Relaxed structures from a DFT study of SiH2CH3 adsorbed on Si-terminated tetragonal MoSi2(112) precovered with 14.5 F per nm²

They can include metastable forms and reference structures, such as a clean host or a free molecule. Learned potentials proposed many of the starting structures, and made any amorphous part.

A slab (CF18H5Mo24Si61), relaxed in rev-vdW-DF2 with the first 48 atoms held:
109
Lattice="12.8556 0 0 -3.222 9.6417 0 0 0 25" pbc="T T F"
Si 3.178 3.18 6
Si 9.606 3.18 6
Si -0.039 6.394 6
Si 6.389 6.394 6
Si 3.172 9.608 6
Si 9.6 9.608 6
Si 5.609 2.397 6.673
Si 12.036 2.397 6.673
Si 2.392 5.611 6.673
Si 8.82 5.611 6.673
Si -0.825 8.825 6.673
Si 5.603 8.825 6.673
Mo 1.581 1.583 7.321
Mo 8.009 1.583 7.321
Mo 4.793 4.797 7.321
Mo 11.22 4.797 7.321
Mo 1.576 8.011 7.321
Mo 8.004 8.011 7.321
Si 3.982 0.769 7.968
Si 10.41 0.769 7.968
Si 0.765 3.983 7.968
Si 7.193 3.983 7.968
Si 3.977 7.197 7.968
Si 10.404 7.197 7.968
Si 3.196 3.199 8.641
Si 9.624 3.199 8.641
Si -0.02 6.413 8.641
Si 6.407 6.413 8.641
Si 3.191 9.627 8.641
Si 9.619 9.627 8.641
Mo 5.597 2.385 9.289
Mo 12.024 2.385 9.289
Mo 2.38 5.599 9.289
Mo 8.808 5.599 9.289
Mo -0.836 8.813 9.289
Mo 5.591 8.813 9.289
Si 1.57 1.571 9.937
Si 7.997 1.571 9.937
Si 4.781 4.785 9.937
Si 11.209 4.785 9.937
Si 1.564 7.999 9.937
Si 7.992 7.999 9.937
Si 4 0.787 10.609
Si 10.428 0.787 10.609
Si 0.784 4.001 10.609
Si 7.212 4.001 10.609
Si 3.995 7.215 10.609
Si 10.423 7.215 10.609
Mo 3.187 3.205 11.237
Mo 9.616 3.167 11.199
Mo -0.04 6.411 11.228
Mo 6.384 6.381 11.208
Mo 3.177 9.611 11.219
Mo 9.595 9.611 11.237
Si 5.552 2.389 11.884
Si 2.371 5.593 11.922
Si 5.624 8.681 11.876
Si 11.977 2.379 12.03
Si 8.77 5.535 12.033
Si -0.863 8.791 12.052
Si 7.991 1.645 12.402
Si 8.013 8.006 12.438
Si 1.606 1.627 12.473
Si -1.623 4.855 12.472
Si 1.622 8.103 12.527
Si 4.876 4.886 12.684
Mo 10.386 0.801 13.228
Mo 4.036 0.864 13.168
Mo 7.229 3.875 13.159
Mo 0.804 4.075 13.17
Mo 3.907 7.221 13.212
Mo 10.388 7.258 13.263
Si 2.841 2.891 14.11
Si 5.026 9.385 14.068
Si -0.498 5.987 14.337
Si 5.601 2.514 14.44
Si 8.743 9.01 14.445
Si 8.818 2.554 14.528
Si 2.24 5.776 14.498
Si 2.729 9.324 14.55
F -0.072 2.997 14.998
F 9.296 6.126 15.008
F 0.79 7.05 14.975
F -0.075 9.507 15.02
Si 11.371 2.122 15.061
Si 7.87 5.236 15.059
Si -1.533 8.688 15.077
F 6.861 6.703 15.203
F 0.84 0.484 15.312
F 10.36 3.527 15.283
Si 5.034 6.697 15.333
F 2.686 2.717 15.72
F -0.906 5.474 15.814
F 8.45 2.061 16.026
F 8.492 8.56 15.974
F 5.57 2.508 16.056
F 5.027 5.291 16.105
F 2.373 5.466 16.077
F 5.088 7.77 16.534
F 11.428 1.655 16.579
F 7.888 4.87 16.609
F -1.477 8.129 16.568
Si 2.509 9.234 16.976
H 2.568 7.775 17.276
H 6.987 0.265 17.409
H 3.906 1.298 17.35
C 4.226 0.348 17.793
H 0.162 9.288 17.8
H 4.514 0.544 18.839

A slab (CF18H5Mo24Si61), relaxed in rev-vdW-DF2 with the first 48 atoms held:
109
Lattice="12.8556 0 0 -3.222 9.6417 0 0 0 25" pbc="T T F"
Si 3.178 3.18 6
Si 9.606 3.18 6
Si -0.039 6.394 6
Si 6.389 6.394 6
Si 3.172 9.608 6
Si 9.6 9.608 6
Si 5.609 2.397 6.673
Si 12.036 2.397 6.673
Si 2.392 5.611 6.673
Si 8.82 5.611 6.673
Si -0.825 8.825 6.673
Si 5.603 8.825 6.673
Mo 1.581 1.583 7.321
Mo 8.009 1.583 7.321
Mo 4.793 4.797 7.321
Mo 11.22 4.797 7.321
Mo 1.576 8.011 7.321
Mo 8.004 8.011 7.321
Si 3.982 0.769 7.968
Si 10.41 0.769 7.968
Si 0.765 3.983 7.968
Si 7.193 3.983 7.968
Si 3.977 7.197 7.968
Si 10.404 7.197 7.968
Si 3.196 3.199 8.641
Si 9.624 3.199 8.641
Si -0.02 6.413 8.641
Si 6.407 6.413 8.641
Si 3.191 9.627 8.641
Si 9.619 9.627 8.641
Mo 5.597 2.385 9.289
Mo 12.024 2.385 9.289
Mo 2.38 5.599 9.289
Mo 8.808 5.599 9.289
Mo -0.836 8.813 9.289
Mo 5.591 8.813 9.289
Si 1.57 1.571 9.937
Si 7.997 1.571 9.937
Si 4.781 4.785 9.937
Si 11.209 4.785 9.937
Si 1.564 7.999 9.937
Si 7.992 7.999 9.937
Si 4 0.787 10.609
Si 10.428 0.787 10.609
Si 0.784 4.001 10.609
Si 7.212 4.001 10.609
Si 3.995 7.215 10.609
Si 10.423 7.215 10.609
Mo 3.185 3.183 11.206
Mo 9.592 3.177 11.229
Mo -0.028 6.41 11.229
Mo 6.385 6.381 11.224
Mo 3.182 9.611 11.221
Mo 9.595 9.611 11.241
Si 5.576 2.345 11.891
Si 5.588 8.749 11.899
Si 11.977 2.37 12.044
Si 2.333 5.597 11.973
Si -0.88 8.813 12.04
Si 8.77 5.545 12.053
Si 7.999 1.579 12.425
Si 8.039 8.002 12.449
Si 1.644 1.655 12.509
Si 4.774 4.774 12.468
Si -1.598 4.856 12.486
Si 1.613 8.041 12.486
Mo 0.794 4.051 13.146
Mo 4.073 0.81 13.157
Mo 10.361 0.762 13.247
Mo 7.159 3.948 13.242
Mo 4.031 7.193 13.175
Mo 10.425 7.253 13.246
Si 2.941 2.965 14.185
Si 2.8 9.196 14.224
Si -0.344 6.014 14.344
Si 8.864 9.055 14.443
Si 8.744 2.44 14.52
Si 5.465 2.553 14.49
Si 5.616 5.779 14.526
Si 5.505 8.859 14.46
Si 2.624 5.421 14.596
F -0.123 2.976 14.98
F 9.557 6.073 15.014
F 0.705 7.16 15.001
F -0.035 9.589 15.028
Si 11.327 2.095 15.095
Si 8.142 5.211 15.085
Si -1.411 8.648 15.053
F 0.808 0.433 15.156
F 7.186 6.665 15.272
F 10.304 3.454 15.364
F 2.511 2.473 15.688
F -0.888 5.454 15.764
F 2.647 9.194 15.837
F 8.305 1.924 15.985
F 8.613 8.584 15.966
F 5.449 2.45 16.095
F 5.264 5.385 16.06
F 5.55 8.707 16.062
F 11.447 1.607 16.604
F 8.177 4.764 16.61
F -1.411 8.211 16.579
Si 2.44 5.229 17.004
H 1.073 4.662 17.191
H 3.457 4.235 17.435
H 3.604 7.349 17.63
H 1.834 7.572 17.601
C 2.641 6.876 17.863
H 2.601 6.69 18.948

A slab (CF18H5Mo24Si61), relaxed in rev-vdW-DF2 with the first 48 atoms held:
109
Lattice="12.8556 0 0 -3.222 9.6417 0 0 0 25" pbc="T T F"
Si 3.178 3.18 6
Si 9.606 3.18 6
Si -0.039 6.394 6
Si 6.389 6.394 6
Si 3.172 9.608 6
Si 9.6 9.608 6
Si 5.609 2.397 6.673
Si 12.036 2.397 6.673
Si 2.392 5.611 6.673
Si 8.82 5.611 6.673
Si -0.825 8.825 6.673
Si 5.603 8.825 6.673
Mo 1.581 1.583 7.321
Mo 8.009 1.583 7.321
Mo 4.793 4.797 7.321
Mo 11.22 4.797 7.321
Mo 1.576 8.011 7.321
Mo 8.004 8.011 7.321
Si 3.982 0.769 7.968
Si 10.41 0.769 7.968
Si 0.765 3.983 7.968
Si 7.193 3.983 7.968
Si 3.977 7.197 7.968
Si 10.404 7.197 7.968
Si 3.196 3.199 8.641
Si 9.624 3.199 8.641
Si -0.02 6.413 8.641
Si 6.407 6.413 8.641
Si 3.191 9.627 8.641
Si 9.619 9.627 8.641
Mo 5.597 2.385 9.289
Mo 12.024 2.385 9.289
Mo 2.38 5.599 9.289
Mo 8.808 5.599 9.289
Mo -0.836 8.813 9.289
Mo 5.591 8.813 9.289
Si 1.57 1.571 9.937
Si 7.997 1.571 9.937
Si 4.781 4.785 9.937
Si 11.209 4.785 9.937
Si 1.564 7.999 9.937
Si 7.992 7.999 9.937
Si 4 0.787 10.609
Si 10.428 0.787 10.609
Si 0.784 4.001 10.609
Si 7.212 4.001 10.609
Si 3.995 7.215 10.609
Si 10.423 7.215 10.609
Mo 3.191 3.187 11.234
Mo 9.596 3.176 11.225
Mo -0.034 6.406 11.227
Mo 6.389 6.384 11.22
Mo 3.181 9.61 11.199
Mo 9.594 9.609 11.236
Si 2.353 5.607 11.917
Si 5.59 8.743 11.924
Si 5.56 2.355 11.965
Si 11.972 2.379 12.037
Si -0.864 8.789 12.046
Si 8.762 5.529 12.073
Si 7.988 1.571 12.425
Si 8.023 8 12.432
Si 1.599 1.61 12.476
Si 4.818 4.784 12.47
Si -1.609 4.85 12.479
Si 1.652 8.083 12.507
Mo 4.039 0.811 13.142
Mo 10.373 0.78 13.233
Mo 0.829 4.07 13.163
Mo 4.011 7.177 13.151
Mo 7.169 3.924 13.253
Mo 10.416 7.262 13.265
Si 2.909 2.888 14.038
Si -0.443 5.986 14.32
Si 2.916 9.319 14.293
Si 8.779 9.014 14.431
Si 8.801 2.454 14.509
Si 2.315 5.793 14.525
Si 5.544 5.778 14.539
Si 5.364 9.028 14.475
Si 5.777 2.159 14.65
F 0.848 7.053 14.907
F -0.012 2.966 14.982
F 9.487 6.113 15.039
F 0.003 9.51 15.016
Si 11.395 2.139 15.051
Si 8.089 5.211 15.116
Si -1.466 8.711 15.084
F 10.455 3.554 15.22
F 0.924 0.514 15.291
F 7.073 6.631 15.346
F 2.861 2.879 15.667
F -0.824 5.498 15.811
F 2.502 8.865 15.811
F 5.11 5.228 15.993
F 8.591 8.589 15.975
F 8.578 2.084 16.066
F 2.446 5.557 16.104
F 5.518 8.801 16.063
F 11.457 1.667 16.567
F 8.167 4.766 16.64
F -1.398 8.164 16.576
Si 5.691 1.952 17.094
H 6.863 1.104 17.432
H 3.984 0.18 17.505
H 5.917 3.352 17.55
H 3.247 1.807 17.666
C 4.147 1.209 17.845
H 4.331 1.178 18.931

A slab (CF18H5Mo24Si61), relaxed in rev-vdW-DF2 with the first 48 atoms held:
109
Lattice="12.8556 0 0 -3.222 9.6417 0 0 0 25" pbc="T T F"
Si 3.178 3.18 6
Si 9.606 3.18 6
Si -0.039 6.394 6
Si 6.389 6.394 6
Si 3.172 9.608 6
Si 9.6 9.608 6
Si 5.609 2.397 6.673
Si 12.036 2.397 6.673
Si 2.392 5.611 6.673
Si 8.82 5.611 6.673
Si -0.825 8.825 6.673
Si 5.603 8.825 6.673
Mo 1.581 1.583 7.321
Mo 8.009 1.583 7.321
Mo 4.793 4.797 7.321
Mo 11.22 4.797 7.321
Mo 1.576 8.011 7.321
Mo 8.004 8.011 7.321
Si 3.982 0.769 7.968
Si 10.41 0.769 7.968
Si 0.765 3.983 7.968
Si 7.193 3.983 7.968
Si 3.977 7.197 7.968
Si 10.404 7.197 7.968
Si 3.196 3.199 8.641
Si 9.624 3.199 8.641
Si -0.02 6.413 8.641
Si 6.407 6.413 8.641
Si 3.191 9.627 8.641
Si 9.619 9.627 8.641
Mo 5.597 2.385 9.289
Mo 12.024 2.385 9.289
Mo 2.38 5.599 9.289
Mo 8.808 5.599 9.289
Mo -0.836 8.813 9.289
Mo 5.591 8.813 9.289
Si 1.57 1.571 9.937
Si 7.997 1.571 9.937
Si 4.781 4.785 9.937
Si 11.209 4.785 9.937
Si 1.564 7.999 9.937
Si 7.992 7.999 9.937
Si 4 0.787 10.609
Si 10.428 0.787 10.609
Si 0.784 4.001 10.609
Si 7.212 4.001 10.609
Si 3.995 7.215 10.609
Si 10.423 7.215 10.609
Mo 3.186 3.183 11.209
Mo 9.593 3.177 11.228
Mo -0.027 6.41 11.229
Mo 6.386 6.382 11.223
Mo 3.181 9.61 11.216
Mo 9.596 9.612 11.241
Si 5.576 2.342 11.891
Si 5.587 8.75 11.9
Si 11.978 2.371 12.044
Si 2.333 5.599 11.976
Si -0.88 8.812 12.04
Si 8.768 5.545 12.053
Si 8 1.577 12.422
Si 8.035 8.004 12.449
Si 1.646 1.657 12.512
Si 4.777 4.774 12.465
Si -1.601 4.855 12.484
Si 1.62 8.045 12.488
Mo 0.793 4.051 13.149
Mo 4.074 0.809 13.161
Mo 10.361 0.765 13.247
Mo 7.16 3.943 13.241
Mo 4.035 7.19 13.173
Mo 10.418 7.253 13.245
Si 2.956 2.978 14.184
Si -0.356 6.011 14.33
Si 2.793 9.18 14.255
Si 8.859 9.055 14.444
Si 8.747 2.437 14.517
Si 5.482 2.531 14.489
Si 5.611 5.763 14.529
Si 5.496 8.867 14.459
Si 2.62 5.425 14.6
F 0.677 7.192 14.939
F -0.117 2.977 14.986
F 9.544 6.077 15.018
F -0.05 9.603 15.028
Si 11.33 2.097 15.093
Si 8.137 5.202 15.091
Si -1.415 8.647 15.052
F 0.795 0.43 15.161
F 7.159 6.643 15.302
F 10.312 3.458 15.362
F 2.519 2.492 15.688
F -0.873 5.453 15.761
F 2.595 9.119 15.86
F 8.313 1.926 15.985
F 5.251 5.304 16.046
F 8.6 8.576 15.963
F 5.467 2.416 16.095
F 5.547 8.717 16.059
F 11.448 1.609 16.603
F 8.181 4.748 16.614
F -1.416 8.209 16.578
Si 2.526 5.672 17.02
H 3.347 6.898 17.228
H 1.094 5.98 17.291
H 4.091 3.863 17.786
H 2.382 3.399 18.012
C 3.096 4.23 18.064
H 3.137 4.589 19.105

A slab (F18Mo24Si60), relaxed in rev-vdW-DF2 with the first 48 atoms held:
102
Lattice="12.8556 0 0 -3.222 9.6417 0 0 0 25" pbc="T T F"
Si 3.178 3.18 6
Si 9.606 3.18 6
Si -0.039 6.394 6
Si 6.389 6.394 6
Si 3.172 9.608 6
Si 9.6 9.608 6
Si 5.609 2.397 6.673
Si 12.036 2.397 6.673
Si 2.392 5.611 6.673
Si 8.82 5.611 6.673
Si -0.825 8.825 6.673
Si 5.603 8.825 6.673
Mo 1.581 1.583 7.321
Mo 8.009 1.583 7.321
Mo 4.793 4.797 7.321
Mo 11.22 4.797 7.321
Mo 1.576 8.011 7.321
Mo 8.004 8.011 7.321
Si 3.982 0.769 7.968
Si 10.41 0.769 7.968
Si 0.765 3.983 7.968
Si 7.193 3.983 7.968
Si 3.977 7.197 7.968
Si 10.404 7.197 7.968
Si 3.196 3.199 8.641
Si 9.624 3.199 8.641
Si -0.02 6.413 8.641
Si 6.407 6.413 8.641
Si 3.191 9.627 8.641
Si 9.619 9.627 8.641
Mo 5.597 2.385 9.289
Mo 12.024 2.385 9.289
Mo 2.38 5.599 9.289
Mo 8.808 5.599 9.289
Mo -0.836 8.813 9.289
Mo 5.591 8.813 9.289
Si 1.57 1.571 9.937
Si 7.997 1.571 9.937
Si 4.781 4.785 9.937
Si 11.209 4.785 9.937
Si 1.564 7.999 9.937
Si 7.992 7.999 9.937
Si 4 0.787 10.609
Si 10.428 0.787 10.609
Si 0.784 4.001 10.609
Si 7.212 4.001 10.609
Si 3.995 7.215 10.609
Si 10.423 7.215 10.609
Mo 3.187 3.204 11.244
Mo 9.614 3.163 11.208
Mo -0.042 6.406 11.23
Mo 6.385 6.382 11.214
Mo 9.595 9.612 11.241
Mo 3.179 9.611 11.251
Si 5.544 2.418 11.879
Si 2.378 5.58 11.921
Si 5.639 8.7 11.86
Si 11.982 2.385 12.018
Si 8.771 5.527 12.041
Si -0.876 8.798 12.045
Si 7.995 1.602 12.446
Si 8.027 7.996 12.443
Si 1.594 1.633 12.484
Si 11.228 4.849 12.477
Si 1.585 8.055 12.49
Si 4.878 4.879 12.682
Mo 4.021 0.856 13.148
Mo 10.411 0.796 13.249
Mo 7.225 3.865 13.18
Mo 0.804 4.083 13.173
Mo 3.92 7.229 13.204
Mo 10.403 7.266 13.273
Si 2.986 9.557 13.863
Si 2.851 2.91 14.11
Si 5.252 9.265 14.184
Si -0.494 5.989 14.324
Si 8.819 9.023 14.428
Si 5.577 2.547 14.482
Si 8.824 2.554 14.544
Si 2.215 5.812 14.506
F 0.839 7.07 14.947
F -0.062 3.011 15.015
F 9.264 6.142 15.025
F 0.007 9.51 15.025
Si 11.389 2.128 15.089
Si 7.846 5.245 15.086
Si -1.455 8.698 15.093
F 0.896 0.487 15.303
F 10.357 3.513 15.327
F 6.798 6.689 15.311
Si 4.952 6.638 15.364
F 2.701 2.752 15.718
F -0.881 5.498 15.813
F 8.439 2.005 16.018
F 8.53 8.573 15.951
F 5.527 2.358 16.076
F 4.986 5.204 16.083
F 2.38 5.521 16.088
F 11.456 1.643 16.599
F 7.888 4.834 16.624
F 4.849 7.68 16.586
F -1.395 8.159 16.586
